Relaxed structures from a DFT study of one Hf atom on free-standing monolayer 1H-MoS2 with one S vacancy in the upper face

They can include metastable forms and reference structures, such as a clean host or a free molecule. Learned potentials proposed many of the starting structures, and made any amorphous part.

A slab (HfMo27S53, net moment 2 μB), relaxed in r2SCAN+rVV10:
81
Lattice="14.2758 8.2421 0 -14.2758 8.2421 0 0 0 17" pbc="T T F"
S -0.002 0.021 6.726
S -1.588 2.85 6.849
S 1.587 2.85 6.848
S -11.035 8.225 6.849
S 11.032 8.224 6.848
S -1.655 13.718 6.85
S -9.475 5.492 6.948
S 9.472 5.491 6.948
S -0.001 5.567 6.948
S 1.653 13.718 6.851
S -4.76 2.77 6.962
S 4.758 2.769 6.962
S -6.329 5.514 6.986
S -3.178 5.527 6.977
S 3.176 5.527 6.977
S 6.327 5.513 6.986
S -7.921 8.263 6.977
S -4.759 8.264 7
S -1.592 8.28 6.987
S 1.591 8.28 6.987
S 4.758 8.264 7
S 7.919 8.263 6.977
S -6.357 10.999 6.986
S -3.18 11.002 6.977
S 0 11.011 6.963
S 3.178 11.003 6.978
S 6.355 10.999 6.987
Mo -1.579 0.934 8.291
Mo 1.577 0.934 8.29
Mo -0.002 14.684 8.295
Mo -0.001 3.687 8.44
Mo -11.103 6.431 8.44
Mo 11.1 6.431 8.44
Mo -6.334 3.678 8.538
Mo -3.153 3.666 8.499
Mo 3.151 3.667 8.499
Mo 6.332 3.678 8.538
Mo -7.928 6.429 8.529
Mo -1.586 6.438 8.53
Mo 1.584 6.439 8.529
Mo 7.925 6.428 8.529
Mo -9.545 9.172 8.499
Mo -3.173 9.188 8.55
Mo -0.001 9.193 8.539
Mo 9.543 9.172 8.498
Mo -4.766 11.925 8.529
Mo 4.763 11.926 8.53
Mo -1.581 11.954 8.499
Mo 1.579 11.954 8.5
Mo -4.752 6.427 8.55
Mo 4.75 6.428 8.55
Mo -6.354 9.176 8.55
Mo 3.171 9.189 8.551
Mo 6.352 9.176 8.55
S -1.505 2.65 9.996
S 1.503 2.65 9.995
S -11.249 8.253 9.995
S 11.246 8.252 9.994
S -1.527 13.887 9.995
S 1.524 13.888 9.996
S -4.726 2.75 10.068
S 4.724 2.75 10.068
S -9.548 5.534 10.053
S -6.346 5.511 10.098
S -3.152 5.484 10.083
S -0.001 5.482 10.053
S 3.15 5.484 10.083
S 6.344 5.51 10.098
S 9.546 5.534 10.052
S -7.971 8.262 10.083
S -4.759 8.264 10.106
S -1.582 8.267 10.098
S 1.58 8.267 10.098
S 4.758 8.264 10.106
S 7.969 8.262 10.083
S -6.351 11.014 10.098
S -3.156 11.046 10.082
S 3.154 11.046 10.084
S 6.349 11.014 10.098
S -0.002 11.05 10.069
Hf 0 0.032 10.274

A slab (HfMo27S53), relaxed in r2SCAN+rVV10:
81
Lattice="14.2758 8.2421 0 -14.2758 8.2421 0 0 0 17" pbc="T T F"
Hf -0.002 14.677 6.078
S -0.001 0.058 7.71
S -1.608 2.773 7.726
S 1.606 2.772 7.727
S -11.049 8.255 7.694
S 11.046 8.255 7.694
S -1.583 13.715 7.701
S 1.581 13.714 7.7
S -4.773 2.757 7.783
S 4.771 2.757 7.784
S -9.493 5.489 7.769
S -6.332 5.496 7.797
S -3.173 5.5 7.798
S -0.001 5.495 7.793
S 3.171 5.5 7.798
S 6.33 5.496 7.797
S 9.491 5.489 7.769
S -7.905 8.245 7.785
S -4.748 8.24 7.81
S -1.585 8.236 7.812
S 1.583 8.236 7.812
S 4.746 8.24 7.81
S 7.902 8.245 7.785
S -6.341 10.987 7.797
S -3.171 10.977 7.797
S -0.001 10.97 7.794
S 3.169 10.977 7.797
S 6.339 10.987 7.797
Mo -12.647 9.123 9.207
Mo 12.644 9.124 9.206
Mo -0.001 3.628 9.308
Mo -3.171 3.652 9.33
Mo 3.169 3.651 9.33
Mo 6.347 3.663 9.35
Mo -11.106 6.441 9.28
Mo -7.926 6.414 9.34
Mo 7.924 6.414 9.34
Mo 11.104 6.441 9.28
Mo -9.513 9.154 9.32
Mo 9.511 9.154 9.32
Mo -4.752 11.911 9.342
Mo -1.574 11.91 9.338
Mo 1.572 11.91 9.338
Mo 4.75 11.911 9.342
Mo 7.927 11.905 9.349
Mo 0 14.721 9.263
Mo -4.753 6.407 9.363
Mo -1.585 6.399 9.359
Mo 1.583 6.399 9.36
Mo 4.751 6.406 9.363
Mo -6.339 9.159 9.358
Mo -3.167 9.16 9.367
Mo -0.001 9.156 9.366
Mo 3.165 9.16 9.367
Mo 6.336 9.159 9.357
S -1.559 2.644 10.837
S 1.556 2.644 10.837
S -1.554 13.836 10.839
S 1.553 13.836 10.839
S -0.001 5.445 10.895
S -9.545 5.519 10.873
S -6.351 5.493 10.909
S -3.164 5.467 10.911
S 3.162 5.467 10.911
S 6.349 5.493 10.909
S 9.543 5.519 10.873
S -11.165 8.235 10.851
S -7.944 8.243 10.899
S -4.756 8.241 10.92
S -1.583 8.234 10.922
S 1.581 8.234 10.922
S 4.754 8.241 10.921
S 7.942 8.243 10.899
S 11.163 8.236 10.851
S -9.527 10.975 10.891
S -6.337 10.998 10.907
S -3.162 11.014 10.908
S -0.001 11.011 10.911
S 3.16 11.014 10.908
S 6.335 10.998 10.907
S 9.525 10.975 10.89

A slab (HfMo27S53, net moment 2 μB), relaxed in r2SCAN+rVV10:
81
Lattice="14.2758 8.2421 0 -14.2758 8.2421 0 0 0 17" pbc="T T F"
Hf -0.001 1.814 6.235
S -1.746 2.839 7.415
S 1.744 2.839 7.414
S -0.001 16.332 7.436
S -11.023 8.208 7.499
S 11.021 8.208 7.499
S -1.626 13.655 7.527
S 1.624 13.655 7.527
S -6.354 5.501 7.642
S -3.216 5.548 7.607
S 3.214 5.548 7.607
S 6.351 5.501 7.642
S -0.001 5.56 7.56
S -7.911 8.241 7.627
S 7.909 8.24 7.628
S -1.6 8.263 7.628
S 1.597 8.263 7.628
S -9.458 11 7.606
S -6.34 10.984 7.645
S -3.188 10.969 7.63
S -0.001 10.966 7.617
S 3.186 10.968 7.63
S 6.338 10.983 7.645
S 9.456 11 7.606
S -4.789 13.711 7.606
S 4.787 13.711 7.606
S -4.772 8.254 7.651
S 4.77 8.253 7.651
Mo -1.603 0.927 8.922
Mo 1.601 0.927 8.921
Mo -0.001 3.658 9.025
Mo -0.001 14.606 8.987
Mo -3.216 3.688 9.133
Mo 3.214 3.688 9.133
Mo -9.53 9.155 9.14
Mo 9.528 9.155 9.14
Mo -3.164 14.647 9.099
Mo 3.161 14.647 9.098
Mo -7.941 6.412 9.186
Mo -4.772 6.421 9.199
Mo -1.594 6.414 9.152
Mo 1.592 6.414 9.152
Mo 4.77 6.421 9.199
Mo 7.939 6.412 9.186
Mo -6.354 9.161 9.207
Mo -3.179 9.159 9.202
Mo -0.001 9.155 9.184
Mo 3.176 9.159 9.202
Mo 6.352 9.161 9.208
Mo -7.92 11.908 9.195
Mo -4.756 11.903 9.19
Mo -1.589 11.899 9.157
Mo 1.587 11.899 9.157
Mo 4.754 11.903 9.19
Mo 7.918 11.908 9.194
S -1.537 2.67 10.558
S 1.535 2.67 10.558
S -11.241 8.252 10.613
S 11.239 8.252 10.613
S -1.534 13.815 10.649
S 1.532 13.814 10.649
S -4.739 2.735 10.717
S 4.737 2.735 10.718
S -0.001 5.432 10.653
S -3.161 5.482 10.725
S 3.159 5.481 10.725
S -7.977 8.247 10.738
S -1.582 8.223 10.739
S 1.58 8.223 10.739
S 7.975 8.247 10.739
S -3.158 11.006 10.747
S -0.001 11.003 10.726
S 3.156 11.006 10.747
S -4.714 13.76 10.713
S 4.712 13.76 10.713
S -6.36 5.499 10.754
S 6.357 5.498 10.755
S -4.766 8.246 10.765
S 4.764 8.246 10.765
S -6.342 10.998 10.76
S 6.339 10.998 10.76

A slab (HfMo27S53, net moment 2 μB), relaxed in r2SCAN+rVV10:
81
Lattice="14.2758 8.2421 0 -14.2758 8.2421 0 0 0 17" pbc="T T F"
S -14.134 8.19 5.99
S 11.013 8.221 6.146
S 1.613 13.699 6.15
S -1.591 2.846 6.169
S 1.626 2.769 6.201
S -9.473 5.488 6.211
S 7.893 8.208 6.24
S -11.028 8.259 6.151
S -7.888 8.258 6.248
S 3.184 10.976 6.244
S 6.36 10.988 6.248
S -1.609 13.746 6.229
S -4.748 2.793 6.255
S 4.791 2.766 6.258
S -6.32 5.502 6.259
S -3.154 5.513 6.28
S 0.031 5.498 6.275
S 3.192 5.505 6.274
S 6.364 5.492 6.283
S -1.569 8.242 6.291
S 1.597 8.244 6.279
S 4.758 8.235 6.275
S -4.73 8.251 6.288
S -6.315 11.001 6.282
S -3.156 10.993 6.282
S 0.001 10.988 6.261
S -4.711 13.752 6.297
Mo -12.653 9.114 7.647
Hf 12.798 9.093 7.579
Mo -11.093 6.421 7.718
Mo 0.067 14.686 7.651
Mo 0.04 3.636 7.793
Mo -6.355 3.674 7.813
Mo -3.164 3.692 7.828
Mo 3.19 3.654 7.806
Mo -7.917 6.423 7.796
Mo -4.739 6.414 7.839
Mo -1.564 6.402 7.843
Mo 1.607 6.413 7.838
Mo 4.772 6.409 7.838
Mo 7.953 6.41 7.834
Mo 11.147 6.473 7.837
Mo -9.498 9.157 7.786
Mo -6.325 9.164 7.833
Mo -3.149 9.168 7.847
Mo 0.019 9.168 7.835
Mo 3.184 9.166 7.828
Mo 6.348 9.16 7.815
Mo 9.495 9.183 7.75
Mo -7.91 11.906 7.834
Mo -4.732 11.913 7.842
Mo -1.563 11.93 7.813
Mo 1.603 11.922 7.784
Mo 4.766 11.912 7.79
S 1.582 2.618 9.296
S -9.537 5.52 9.32
S -11.164 8.221 9.283
S 1.585 13.831 9.283
S -1.46 13.86 9.291
S -4.766 2.822 9.442
S -6.357 5.511 9.37
S -3.152 5.498 9.403
S 0.034 5.459 9.378
S 3.185 5.473 9.387
S 6.363 5.492 9.393
S 9.554 5.516 9.382
S -7.938 8.244 9.365
S -4.744 8.248 9.396
S -1.558 8.245 9.397
S 7.96 8.248 9.361
S 1.605 8.252 9.392
S 4.772 8.251 9.387
S -9.511 10.971 9.366
S -6.325 10.993 9.395
S -3.133 11.018 9.395
S 0.029 11.026 9.368
S 3.177 11.024 9.359
S 6.327 11.003 9.362
S -1.547 2.69 9.453
Mo 11.086 9.267 9.773
S 11.204 7.563 11.01

A slab (HfMo27S53), relaxed in r2SCAN+rVV10:
81
Lattice="14.2758 8.2421 0 -14.2758 8.2421 0 0 0 17" pbc="T T F"
Hf -0.513 1.333 6.421
S 0.59 15.824 6.46
S 1.447 2.734 7.018
S -10.915 8.144 7.153
S 11.192 8.335 7.217
S 1.718 13.499 7.238
S -1.585 13.658 7.195
S -1.849 3.095 7.334
S 3.142 5.513 7.289
S 6.341 5.502 7.305
S 9.518 5.498 7.282
S -0.058 5.603 7.337
S 7.941 8.267 7.333
S -9.51 10.976 7.261
S -6.347 10.984 7.339
S 4.853 13.658 7.328
S -4.811 2.813 7.413
S -6.335 5.511 7.435
S -3.258 5.62 7.45
S -7.886 8.224 7.356
S 4.763 8.239 7.362
S -4.774 8.273 7.424
S -1.615 8.275 7.413
S 1.581 8.261 7.379
S 0.01 10.942 7.358
S 3.21 10.926 7.377
S -3.18 10.973 7.35
S 6.361 10.979 7.397
Mo -12.684 8.947 8.458
Mo 0.103 14.625 8.569
Mo 3.109 3.608 8.74
Mo -1.648 1.176 8.833
Mo -0.101 3.728 8.815
Mo -9.536 9.147 8.823
Mo 3.214 14.592 8.778
Mo -3.105 14.685 8.757
Mo 6.318 3.667 8.85
Mo -7.942 6.409 8.942
Mo 1.573 6.406 8.889
Mo 4.746 6.38 8.87
Mo 7.945 6.418 8.855
Mo 3.185 9.13 8.941
Mo 6.358 9.136 8.925
Mo -6.369 9.191 8.941
Mo 9.551 9.166 8.875
Mo 1.608 11.846 8.908
Mo -4.759 11.934 8.876
Mo -1.574 11.923 8.859
Mo 4.768 11.874 8.939
Mo -3.273 3.785 9.011
Mo -4.802 6.479 9.018
Mo -1.613 6.465 8.973
Mo -3.188 9.201 8.969
Mo -0.007 9.162 8.951
Mo 7.905 11.911 8.984
S 1.465 2.489 10.129
S -11.277 8.208 10.257
S 1.537 13.825 10.314
S -1.453 13.892 10.273
S 4.656 2.746 10.354
S 3.142 5.376 10.378
S 6.348 5.485 10.414
S 9.592 5.555 10.371
S 7.981 8.217 10.438
S 11.216 8.231 10.365
S -6.376 11.056 10.447
S -1.581 2.853 10.489
S -6.396 5.514 10.547
S 0.014 5.476 10.452
S 1.591 8.21 10.486
S 4.772 8.178 10.471
S -8.01 8.278 10.464
S -4.8 8.332 10.544
S -1.593 8.29 10.532
S 6.326 10.95 10.514
S -0.018 11.027 10.472
S 3.172 10.97 10.502
S 9.487 10.953 10.52
S -3.167 11.085 10.463
S 4.708 13.742 10.452
S -3.205 5.59 10.579

A slab (HfMo27S53, net moment 2 μB), relaxed in r2SCAN+rVV10:
81
Lattice="14.2758 8.2421 0 -14.2758 8.2421 0 0 0 17" pbc="T T F"
S -1.576 12.709 6.187
Hf -1.285 14.669 7.348
S 11.096 8.256 7.366
S 0.076 0.205 7.473
S -1.606 2.801 7.517
S 1.636 2.848 7.523
S 9.404 5.5 7.524
S -3.316 10.861 7.474
S 0.143 10.852 7.474
S -4.775 2.778 7.552
S 4.754 2.766 7.606
S -9.476 5.493 7.553
S -6.334 5.505 7.581
S -3.177 5.502 7.581
S 0.001 5.502 7.588
S 3.17 5.52 7.601
S 6.285 5.492 7.59
S -4.792 8.211 7.581
S -1.597 8.204 7.565
S 1.608 8.206 7.582
S 4.747 8.246 7.591
S 7.886 8.244 7.568
S -11.028 8.267 7.551
S -7.931 8.257 7.593
S -6.402 10.978 7.581
S 3.192 10.998 7.57
S 6.341 10.997 7.574
S 1.463 13.836 7.663
Mo -1.581 11.809 8.781
Mo 1.648 0.993 9.043
Mo 12.655 9.174 8.972
Mo 0.004 3.647 9.109
Mo -6.348 3.671 9.126
Mo -3.174 3.664 9.115
Mo -11.021 6.388 9.131
Mo -7.914 6.415 9.138
Mo -1.593 6.399 9.143
Mo 7.861 6.404 9.134
Mo 10.871 6.544 9.087
Mo -3.199 9.134 9.108
Mo 0.008 9.129 9.107
Mo -6.351 9.153 9.149
Mo 3.171 9.165 9.141
Mo 6.334 9.172 9.134
Mo 9.519 9.173 9.072
Mo -4.786 11.916 9.075
Mo 1.584 11.888 9.099
Mo 4.768 11.921 9.132
Mo 3.178 3.698 9.155
Mo 6.323 3.673 9.161
Mo -4.755 6.403 9.15
Mo 1.583 6.408 9.159
Mo 4.736 6.425 9.165
Mo -9.511 9.173 9.153
Mo 0.537 15.164 9.451
S -1.41 13.932 9.784
S -0.076 11.045 10.549
S -3.096 11.067 10.535
S -1.558 2.657 10.628
S 11.147 8.285 10.644
S 1.566 2.719 10.678
S 4.75 2.756 10.722
S -9.469 5.497 10.701
S -6.336 5.489 10.7
S -3.166 5.47 10.703
S -0.014 5.465 10.693
S 3.156 5.51 10.732
S 6.313 5.503 10.723
S 9.466 5.474 10.686
S -11.163 8.228 10.678
S -7.932 8.245 10.711
S -4.752 8.248 10.702
S -1.597 8.251 10.679
S 1.572 8.257 10.7
S 4.753 8.269 10.708
S 7.945 8.259 10.662
S -6.322 11.001 10.682
S 3.155 11.002 10.682
S 6.346 10.999 10.691
S 9.516 10.972 10.66
S 1.729 13.705 10.813

A slab (HfMo27S53, net moment 2 μB), relaxed in r2SCAN+rVV10:
81
Lattice="14.2758 8.2421 0 -14.2758 8.2421 0 0 0 17" pbc="T T F"
S -1.691 13.178 5.665
Hf -1.465 14.505 7.432
S -1.599 2.725 8.11
S 1.609 2.729 8.129
S 11.128 8.171 8.085
S -11.096 8.259 8.13
S 9.513 10.986 8.149
S 0.013 16.461 8.087
S 4.768 2.757 8.182
S -6.34 5.51 8.16
S -3.171 5.503 8.159
S 0 5.501 8.158
S 3.171 5.497 8.179
S 6.35 5.495 8.192
S 4.745 8.245 8.186
S 7.916 8.227 8.171
S -7.925 8.261 8.173
S -4.744 8.275 8.187
S -1.588 8.272 8.185
S 1.571 8.267 8.187
S -6.327 11.005 8.207
S 3.136 11.004 8.193
S 6.331 10.991 8.164
S -3.135 11.07 8.222
S -0.035 11.067 8.208
S -4.722 13.722 8.207
S 1.471 13.727 8.168
S 4.746 13.739 8.151
Mo 12.71 9.115 9.622
Mo -3.163 3.646 9.695
Mo -0.001 3.624 9.677
Mo 3.162 3.65 9.724
Mo -6.344 3.666 9.706
Mo -7.938 6.418 9.712
Mo -4.751 6.418 9.723
Mo -1.586 6.411 9.721
Mo 1.578 6.412 9.727
Mo 4.752 6.411 9.741
Mo -12.722 9.118 9.65
Mo 9.529 9.146 9.693
Mo -9.53 9.162 9.723
Mo -6.344 9.165 9.745
Mo -0.011 9.189 9.749
Mo 3.162 9.17 9.743
Mo 6.344 9.163 9.728
Mo 4.747 11.918 9.722
Mo 3.143 14.664 9.691
Mo 6.344 3.668 9.752
Mo 7.936 6.413 9.751
Mo -3.159 9.189 9.753
Mo -4.742 11.926 9.772
Mo 1.559 11.936 9.764
Mo -1.562 12.01 9.776
Mo -3.172 14.651 9.793
Mo 0.049 14.699 9.801
S -1.544 2.66 11.219
S 1.533 2.665 11.241
S -11.187 8.24 11.244
S 9.525 10.976 11.25
S 4.741 2.741 11.291
S -9.536 5.518 11.257
S -6.346 5.496 11.266
S -3.164 5.473 11.268
S -0.007 5.455 11.257
S 3.153 5.482 11.287
S 6.337 5.503 11.304
S 9.511 5.51 11.335
S -7.948 8.237 11.283
S -4.75 8.245 11.294
S -1.584 8.241 11.292
S 1.574 8.246 11.293
S 4.758 8.25 11.292
S 7.956 8.264 11.277
S 11.184 8.278 11.259
S -6.345 10.989 11.311
S -3.127 11.027 11.32
S -0.025 11.023 11.327
S 3.171 11.008 11.298
S 6.346 11.004 11.272
S -1.546 13.842 11.328
S 1.601 13.81 11.319

A slab (HfMo27S53, net moment 2 μB), relaxed in r2SCAN+rVV10:
81
Lattice="14.2758 8.2421 0 -14.2758 8.2421 0 0 0 17" pbc="T T F"
Hf -1.584 1.241 6.333
S -1.585 3.478 6.852
S 0.155 16.323 7.246
S 1.67 2.786 7.29
S -3.228 5.644 7.444
S 0.071 5.67 7.415
S 11.024 8.111 7.356
S -11.026 8.219 7.387
S 9.479 10.991 7.391
S -1.579 13.63 7.447
S -6.355 5.519 7.492
S 3.214 5.537 7.468
S 6.36 5.487 7.51
S -7.905 8.239 7.507
S 7.901 8.214 7.473
S -4.764 8.274 7.541
S -1.581 8.3 7.519
S 1.614 8.292 7.527
S 4.762 8.25 7.521
S -9.466 10.989 7.467
S -6.335 10.972 7.536
S 0.014 10.97 7.544
S 3.183 10.981 7.529
S 6.33 10.985 7.495
S -4.766 13.669 7.517
S 1.592 13.662 7.461
S 4.767 13.723 7.493
S -3.173 10.967 7.552
Mo 1.585 0.931 8.803
Mo -3.162 3.695 8.844
Mo 0.036 3.7 8.782
Mo 12.816 8.871 8.906
Mo -0.049 14.629 8.942
Mo -6.33 3.662 9.011
Mo 3.179 3.661 8.964
Mo -1.574 6.435 9.01
Mo 1.623 6.434 9.038
Mo -9.524 9.154 9.016
Mo 9.528 9.156 8.962
Mo -3.133 14.578 9.035
Mo 3.15 14.662 9
Mo -7.94 6.41 9.059
Mo -4.771 6.426 9.064
Mo 4.777 6.41 9.063
Mo 7.947 6.403 9.058
Mo -6.354 9.153 9.099
Mo -3.169 9.154 9.109
Mo 0.015 9.157 9.1
Mo 3.195 9.168 9.096
Mo 6.363 9.156 9.056
Mo -7.927 11.9 9.068
Mo -4.762 11.879 9.104
Mo -1.574 11.886 9.091
Mo 1.598 11.895 9.081
Mo 4.766 11.909 9.069
S -1.504 2.609 10.233
S 1.495 2.692 10.405
S -4.663 2.749 10.485
S -3.142 5.415 10.524
S 0.012 5.404 10.49
S 11.179 8.221 10.514
S -11.24 8.281 10.493
S 4.712 2.738 10.574
S 3.175 5.449 10.583
S -9.554 5.522 10.598
S -6.347 5.468 10.605
S 6.359 5.495 10.623
S -7.98 8.236 10.621
S -1.572 8.202 10.638
S 1.609 8.222 10.644
S 4.794 8.237 10.633
S 7.995 8.263 10.58
S 3.194 11.008 10.65
S 6.386 10.997 10.603
S -4.737 13.738 10.624
S -1.543 13.79 10.611
S 1.535 13.823 10.559
S -4.765 8.223 10.657
S -6.366 10.983 10.656
S -3.163 10.987 10.667
S 0.021 10.99 10.657

A slab (HfMo27S53, net moment 2 μB), relaxed in r2SCAN+rVV10:
81
Lattice="14.2758 8.2421 0 -14.2758 8.2421 0 0 0 17" pbc="T T F"
S -0.031 0.137 6.735
S 1.587 3.062 6.685
S -1.625 2.909 6.8
S 1.859 13.657 6.797
S 4.725 2.731 6.929
S 3.178 5.615 6.917
S -0.029 5.681 6.873
S -11.121 8.19 6.88
S -1.631 8.311 6.95
S 1.594 8.339 6.944
S -1.914 13.555 6.883
S 5.014 13.576 6.887
S -6.272 5.419 7
S 9.284 5.374 6.959
S -3.19 5.53 6.955
S 6.268 5.48 6.987
S -7.96 8.182 6.974
S -4.823 8.205 6.98
S 7.992 8.201 7.039
S 4.803 8.272 6.995
S -6.449 10.915 6.984
S -3.301 10.925 6.996
S 6.449 10.901 7.011
S 9.563 10.905 7.011
S -0.058 11.045 6.957
S 3.232 10.983 6.981
S 11.186 8.13 7.063
Mo 1.516 1.378 8.248
Mo 1.342 15.439 8.266
Mo -1.41 1.21 8.378
Mo -0.015 3.835 8.381
Mo 3.14 3.755 8.432
Mo 6.252 3.628 8.529
Mo -3.133 3.693 8.505
Mo -7.862 6.337 8.548
Mo -4.747 6.391 8.547
Mo 4.721 6.442 8.534
Mo -1.601 6.481 8.488
Mo 1.569 6.499 8.471
Mo -9.577 9.134 8.475
Mo -6.42 9.097 8.547
Mo -3.253 9.122 8.533
Mo -0.021 9.214 8.503
Mo 3.194 9.182 8.532
Mo -1.707 11.818 8.548
Mo 4.875 11.842 8.548
Mo 1.578 11.92 8.47
Mo 3.525 14.399 8.466
Mo 7.829 6.347 8.577
Mo 6.403 9.113 8.584
Mo 9.615 9.096 8.581
Mo -4.912 11.824 8.563
Mo 8.006 11.841 8.576
Mo -3.51 14.424 8.58
Hf -1.057 14.936 8.635
S -11.368 8.24 9.883
S 4.638 2.715 10.034
S -1.468 2.856 10.037
S 1.504 2.892 9.991
S 3.114 5.537 10.043
S -0.008 5.587 10.016
S 11.439 8.195 10.009
S 1.601 13.797 9.976
S -4.651 2.699 10.112
S -6.278 5.446 10.122
S -3.132 5.511 10.076
S 6.224 5.453 10.111
S -8.031 8.204 10.079
S -4.814 8.206 10.109
S 7.998 8.192 10.137
S -1.601 8.279 10.066
S 1.569 8.294 10.059
S 4.754 8.251 10.113
S -6.482 10.909 10.113
S -3.29 10.895 10.097
S 6.424 10.922 10.138
S -0.015 11.032 10.055
S 3.165 11.019 10.058
S 9.272 5.358 10.196
S 4.919 13.621 10.171
S -1.941 13.476 10.315

A slab (HfMo27S53, net moment 2 μB), relaxed in r2SCAN+rVV10:
81
Lattice="14.2758 8.2421 0 -14.2758 8.2421 0 0 0 17" pbc="T T F"
S -2.206 13.442 6.649
S 2.169 13.442 6.649
Hf -0.018 14.285 6.609
S -0.018 0.178 7.06
S -11.052 8.306 7.114
S 11.016 8.306 7.114
S -0.018 10.95 7.055
S -1.643 2.812 7.171
S 1.607 2.812 7.171
S -9.375 5.486 7.187
S -0.018 5.499 7.236
S 9.339 5.486 7.187
S -1.624 8.214 7.213
S 1.588 8.214 7.213
S -7.913 8.252 7.245
S 7.877 8.252 7.245
S -3.293 10.883 7.171
S 3.257 10.883 7.171
S -6.406 10.974 7.244
S 6.37 10.974 7.244
S -4.786 2.778 7.25
S 4.75 2.778 7.25
S -6.323 5.495 7.271
S -3.197 5.51 7.261
S 3.161 5.51 7.26
S 6.287 5.495 7.271
S -4.794 8.218 7.266
S 4.758 8.219 7.266
Mo -11.088 6.417 8.595
Mo 11.052 6.417 8.595
Mo -12.677 9.155 8.642
Mo 12.641 9.155 8.642
Mo -1.637 11.918 8.554
Mo 1.601 11.918 8.554
Mo -0.018 9.177 8.707
Mo -0.018 3.632 8.75
Mo -3.187 3.672 8.796
Mo 3.151 3.672 8.796
Mo 6.319 3.666 8.824
Mo -7.912 6.423 8.806
Mo -4.763 6.41 8.84
Mo -1.598 6.41 8.8
Mo 1.562 6.41 8.8
Mo 4.726 6.41 8.84
Mo 7.876 6.423 8.806
Mo -3.193 9.145 8.786
Mo 3.157 9.145 8.786
Mo -9.529 9.165 8.766
Mo -6.362 9.163 8.822
Mo 6.326 9.163 8.823
Mo 9.493 9.165 8.766
Mo -4.802 11.901 8.753
Mo 4.766 11.901 8.753
Mo 7.921 11.908 8.824
Mo -0.018 15.096 8.973
S -0.018 11.106 10.134
S -1.606 13.808 10.147
S 1.569 13.809 10.147
S -11.199 8.189 10.223
S 11.163 8.189 10.223
S -3.125 11.052 10.248
S 3.088 11.052 10.249
S -1.567 2.645 10.288
S 1.531 2.645 10.288
S -0.018 5.455 10.338
S 9.551 5.526 10.264
S -1.566 8.28 10.323
S 1.53 8.28 10.323
S 4.689 13.769 10.264
S 4.72 2.731 10.359
S -6.36 5.496 10.391
S -3.16 5.487 10.379
S 3.124 5.487 10.379
S 6.323 5.496 10.391
S -7.971 8.253 10.364
S -4.759 8.261 10.381
S 4.723 8.261 10.381
S 7.935 8.253 10.364
S -6.344 11.007 10.366
S 6.308 11.007 10.366
S 9.52 10.974 10.359
